Relaxed crystal structures

CuAl3As2Te2 (P-4m2), relaxed in HSE06:
{"group": "P-4m2", "cell": {"a": 4.123, "c": 11.84}, "sites": [["Cu", "1a", 0, 0, 0], ["Al", "1d", 0, 0, 0.5], ["Al", "2f", 0.5, 0.5, 0.2664], ["As", "2g", 0, 0.5, 0.383], ["Te", "2g", 0, 0.5, 0.8701]]}
